Relaxed structures: P4/mmm TaRu(111) on P-3m1 CaMg2As2(10-11)

4 cells of TaRu(111) on 2 of CaMg2As2(10-11), with [1-10] along [1-210]; the film is strained by +0.8% and +0.3% in the plane and −0.4% along its normal. The learned potential PET-MAD placed the film on the substrate, for up to three pairs of terminations. DFT then relaxed up to 6 Å on each side of the interface, with the rest of the substrate held and the rest of the film rigid, and the same atoms of each slab alone.

The interface (24 As, 12 Ca, 24 Mg, 28 Ru and 28 Ta atoms), relaxed in r2SCAN+rVV10:
116
Lattice="4.3354 0 0 0 16.0619 0 0 0 44.8" pbc="T T F"
Mg 2.166 3.81 7.025
Mg 4.334 11.841 7.025
As 4.335 5.143 7.457
As 2.167 13.174 7.457
Ca 2.167 7.335 7.824
Ca 4.335 15.366 7.824
As 2.166 1.392 8.003
As 4.334 9.423 8.003
Mg 4.334 2.651 8.82
Mg 2.167 10.682 8.82
Mg 4.335 5.541 10.076
Mg 2.167 13.572 10.076
As 2.166 6.877 10.802
As 4.334 14.908 10.802
Ca 2.167 1.017 11.085
Ca 0 9.048 11.085
As 4.335 3.16 11.399
As 2.167 11.191 11.399
Mg 2.168 4.477 12.085
Mg 0 12.508 12.085
Mg 2.168 7.329 13.408
Mg 0 15.36 13.408
As 2.168 0.606 14.132
As 0 8.637 14.132
Ca 0 2.765 14.406
Ca 2.168 10.796 14.406
As 2.168 4.924 14.68
As 0 12.955 14.68
Mg 0 6.232 15.404
Mg 2.168 14.263 15.404
Mg 2.168 1.053 16.727
Mg 0 9.084 16.727
As 0 2.362 17.451
As 2.168 10.393 17.451
Ca 2.168 4.52 17.725
Ca 0 12.551 17.725
As 0 6.679 17.999
As 2.168 14.71 17.999
Mg 2.168 7.988 18.723
Mg 0 16.019 18.723
Mg 0 2.808 20.046
Mg 2.168 10.839 20.046
As 2.189 4.117 20.807
As 4.314 12.148 20.807
Ca 0.048 6.274 21.064
Ca 2.121 14.305 21.064
As 4.312 0.389 21.288
As 2.191 8.42 21.288
Mg 2.14 1.689 22.015
Mg 0.028 9.72 22.015
Mg 2.43 4.56 23.417
Mg 4.075 12.591 23.418
As 0.145 5.963 24.229
As 2.024 13.994 24.229
Ca 2.313 7.951 24.267
Ca 4.191 15.982 24.267
As 2.356 2.084 24.584
As 4.148 10.115 24.585
Mg 0.779 3.839 25.555
Mg 1.391 11.87 25.555
Ru 0.954 1.223 26.615
Ru 3.116 5.282 26.58
Ru 1.216 9.254 26.615
Ru 3.389 13.313 26.58
Ta 1.012 6.679 27.048
Ta 1.158 14.71 27.048
Ta 3.148 2.579 27.182
Ta 3.357 10.61 27.183
Ru 3.243 7.947 28.227
Ru 3.262 15.978 28.227
Ru 1.058 3.942 28.263
Ru 1.112 11.974 28.264
Ta 3.235 5.325 29.02
Ta 3.271 13.357 29.02
Ta 1.067 1.28 29.081
Ta 1.104 9.31 29.081
Ru 1.08 6.608 29.908
Ru 1.09 14.639 29.908
Ru 3.244 2.644 29.956
Ru 3.261 10.675 29.956
Ta 3.251 0.009 30.87
Ta 1.083 4.039 30.893
Ta 3.255 8.04 30.87
Ta 1.088 12.07 30.893
Ru 1.085 1.463 31.758
Ru 3.253 5.479 31.758
Ru 1.085 9.494 31.758
Ru 3.253 13.509 31.758
Ta 3.253 2.892 32.662
Ta 1.085 6.907 32.662
Ta 3.253 10.923 32.662
Ta 1.085 14.938 32.662
Ru 3.249 0.304 33.634
Ru 1.081 4.32 33.634
Ru 3.249 8.335 33.634
Ru 1.081 12.351 33.634
Ta 1.082 1.643 34.48
Ta 3.25 5.658 34.48
Ta 1.082 9.674 34.48
Ta 3.25 13.689 34.48
Ru 3.248 3.023 35.342
Ru 1.08 7.038 35.342
Ru 3.248 11.054 35.342
Ru 1.08 15.069 35.342
Ta 3.248 0.352 36.441
Ta 1.081 4.367 36.441
Ta 3.248 8.383 36.441
Ta 1.081 12.398 36.441
Ru 1.079 1.697 37.065
Ru 3.247 5.712 37.065
Ru 1.079 9.727 37.065
Ru 3.247 13.743 37.065
Ta 3.249 3.02 37.853
Ta 1.082 7.035 37.853
Ta 3.249 11.051 37.853
Ta 1.082 15.066 37.853

The strained slab of P4/mmm TaRu(111) alone (28 Ru and 28 Ta atoms), relaxed in r2SCAN+rVV10:
56
Lattice="4.3354 0 0 0 16.0619 0 0 0 25.6" pbc="T T F"
Ru 1.083 1.044 7.216
Ru 3.25 5.06 7.216
Ru 1.083 9.076 7.216
Ru 3.25 13.091 7.216
Ta 3.251 2.461 7.796
Ta 1.083 6.476 7.796
Ta 3.251 10.491 7.796
Ta 1.083 14.507 7.796
Ru 1.083 3.729 8.752
Ru 3.251 7.744 8.752
Ru 1.083 11.76 8.752
Ru 3.251 15.776 8.752
Ta 1.083 1.103 9.598
Ta 3.251 5.118 9.598
Ta 1.083 9.134 9.598
Ta 3.251 13.149 9.598
Ru 3.251 2.413 10.466
Ru 1.084 6.429 10.466
Ru 3.251 10.444 10.466
Ru 1.084 14.46 10.466
Ta 1.084 3.883 11.44
Ta 3.251 7.899 11.44
Ta 1.084 11.914 11.44
Ta 3.251 15.929 11.44
Ru 1.083 1.348 12.321
Ru 3.251 5.363 12.321
Ru 1.083 9.379 12.321
Ru 3.251 13.394 12.321
Ta 3.251 2.776 13.225
Ta 1.083 6.792 13.225
Ta 3.251 10.807 13.225
Ta 1.083 14.823 13.225
Ru 3.247 0.189 14.197
Ru 1.079 4.204 14.197
Ru 3.247 8.22 14.197
Ru 1.079 12.235 14.197
Ta 1.081 1.527 15.042
Ta 3.248 5.543 15.042
Ta 1.081 9.558 15.042
Ta 3.248 13.574 15.042
Ru 3.246 2.907 15.905
Ru 1.078 6.923 15.905
Ru 3.246 10.938 15.905
Ru 1.078 14.954 15.905
Ta 3.247 0.236 17.004
Ta 1.079 4.252 17.004
Ta 3.247 8.267 17.004
Ta 1.079 12.283 17.004
Ru 1.077 1.581 17.627
Ru 3.245 5.597 17.627
Ru 1.077 9.612 17.627
Ru 3.245 13.628 17.627
Ta 3.248 2.904 18.416
Ta 1.08 6.92 18.416
Ta 3.248 10.935 18.416
Ta 1.08 14.951 18.416

The interface (24 As, 12 Ca, 24 Mg, 28 Ru and 28 Ta atoms), relaxed in r2SCAN+rVV10:
116
Lattice="4.3354 0 0 0 16.0619 0 0 0 44.8" pbc="T T F"
Mg 2.166 3.81 6.749
Mg 4.334 11.841 6.749
As 4.335 5.143 7.181
As 2.167 13.174 7.181
Ca 2.167 7.335 7.548
Ca 4.335 15.366 7.548
As 2.166 1.392 7.727
As 4.334 9.423 7.727
Mg 4.334 2.651 8.544
Mg 2.167 10.682 8.544
Mg 4.335 5.541 9.8
Mg 2.167 13.572 9.8
As 2.166 6.877 10.526
As 4.334 14.908 10.526
Ca 2.167 1.017 10.809
Ca 0 9.048 10.809
As 4.335 3.16 11.123
As 2.167 11.191 11.123
Mg 2.168 4.477 11.809
Mg 0 12.508 11.809
Mg 2.168 7.329 13.132
Mg 0 15.36 13.132
As 2.168 0.606 13.856
As 0 8.637 13.856
Ca 0 2.765 14.13
Ca 2.168 10.796 14.13
As 2.168 4.924 14.404
As 0 12.955 14.404
Mg 0 6.232 15.128
Mg 2.168 14.263 15.128
Mg 2.168 1.053 16.451
Mg 0 9.084 16.451
As 0 2.362 17.175
As 2.168 10.393 17.175
Ca 2.168 4.52 17.449
Ca 0 12.551 17.449
As 0 6.679 17.723
As 2.168 14.71 17.723
Mg 2.168 7.988 18.447
Mg 0 16.019 18.447
Mg 0 2.808 19.77
Mg 2.168 10.839 19.77
As 2.133 4.135 20.492
As 0.035 12.166 20.493
Ca 4.248 6.292 20.762
Ca 2.256 14.323 20.762
As 0.01 0.378 21.046
As 2.158 8.409 21.047
Mg 2.167 1.7 21.708
Mg 0.001 9.731 21.708
Mg 1.847 4.639 23.071
Mg 0.322 12.67 23.071
As 4.005 5.902 23.972
As 2.499 13.933 23.972
As 1.761 2.25 24.189
Ca 2.012 7.967 24.217
As 0.409 10.281 24.189
Ca 0.156 15.999 24.217
Mg 3.845 3.503 25.088
Mg 2.66 11.534 25.088
Ta 3.436 6.09 26.68
Ta 3.07 14.121 26.68
Ta 1.374 2.063 26.782
Ta 0.797 10.094 26.782
Ru 1.142 7.284 27.562
Ru 1.028 15.315 27.562
Ru 3.37 3.465 27.701
Ru 3.136 11.496 27.701
Ta 3.29 0.692 28.166
Ta 3.216 8.723 28.166
Ta 1.185 4.726 28.37
Ta 0.986 12.757 28.37
Ru 3.302 6.049 29.343
Ru 3.204 14.08 29.342
Ru 1.142 2.035 29.361
Ru 1.029 10.066 29.361
Ta 1.098 7.483 30.176
Ta 1.073 15.514 30.176
Ta 3.294 3.373 30.34
Ta 3.212 11.405 30.34
Ru 3.258 0.673 30.985
Ru 3.249 8.705 30.985
Ru 1.113 4.876 31.085
Ru 1.058 12.907 31.085
Ta 1.086 2.279 32.048
Ta 3.253 6.294 32.048
Ta 1.086 10.31 32.048
Ta 3.253 14.325 32.048
Ru 3.253 3.708 32.951
Ru 1.086 7.723 32.951
Ru 3.253 11.739 32.951
Ru 1.086 15.754 32.951
Ta 3.254 1.072 33.814
Ta 1.086 5.088 33.814
Ta 3.254 9.103 33.814
Ta 1.086 13.119 33.814
Ru 1.083 2.458 34.781
Ru 3.251 6.474 34.781
Ru 1.083 10.489 34.781
Ru 3.251 14.505 34.781
Ta 3.253 3.804 35.697
Ta 1.085 7.82 35.697
Ta 3.253 11.835 35.697
Ta 1.085 15.851 35.697
Ru 3.249 1.176 36.444
Ru 1.081 5.191 36.444
Ru 3.249 9.207 36.444
Ru 1.081 13.222 36.444
Ta 1.085 2.483 37.505
Ta 3.253 6.498 37.505
Ta 1.085 10.514 37.505
Ta 3.253 14.53 37.505
Ru 3.248 3.882 38.097
Ru 1.081 7.897 38.097
Ru 3.248 11.913 38.097
Ru 1.081 15.928 38.097

The strained slab of P4/mmm TaRu(111) alone (28 Ru and 28 Ta atoms), relaxed in r2SCAN+rVV10:
56
Lattice="4.3354 0 0 0 16.0619 0 0 0 25.6" pbc="T T F"
Ta 1.086 2.024 7.146
Ta 3.253 6.037 7.146
Ta 1.086 10.054 7.146
Ta 3.253 14.069 7.146
Ru 3.253 3.294 7.965
Ru 1.085 7.308 7.964
Ru 3.253 11.325 7.965
Ru 1.085 15.34 7.963
Ta 3.253 0.627 8.534
Ta 1.085 4.642 8.537
Ta 3.253 8.658 8.533
Ta 1.085 12.673 8.536
Ru 1.085 1.929 9.634
Ru 3.253 5.946 9.636
Ru 1.085 9.961 9.635
Ru 3.253 13.977 9.635
Ta 3.253 3.334 10.574
Ta 1.086 7.351 10.57
Ta 3.253 11.365 10.572
Ta 1.086 15.381 10.571
Ru 3.253 0.68 11.346
Ru 1.086 4.7 11.349
Ru 3.253 8.712 11.346
Ru 1.086 12.73 11.348
Ta 1.086 2.204 12.375
Ta 3.254 6.22 12.375
Ta 1.086 10.235 12.375
Ta 3.254 14.251 12.375
Ru 3.254 3.633 13.278
Ru 1.086 7.648 13.278
Ru 3.254 11.664 13.278
Ru 1.086 15.679 13.278
Ta 3.254 0.997 14.141
Ta 1.087 5.013 14.141
Ta 3.254 9.028 14.141
Ta 1.087 13.044 14.141
Ru 1.083 2.384 15.108
Ru 3.251 6.399 15.108
Ru 1.083 10.415 15.108
Ru 3.251 14.43 15.108
Ta 3.253 3.73 16.024
Ta 1.085 7.745 16.024
Ta 3.253 11.761 16.024
Ta 1.085 15.776 16.024
Ru 3.249 1.101 16.772
Ru 1.082 5.116 16.772
Ru 3.249 9.132 16.772
Ru 1.082 13.147 16.772
Ta 1.085 2.408 17.832
Ta 3.253 6.424 17.832
Ta 1.085 10.439 17.832
Ta 3.253 14.455 17.832
Ru 3.249 3.807 18.425
Ru 1.081 7.823 18.425
Ru 3.249 11.838 18.425
Ru 1.081 15.854 18.425
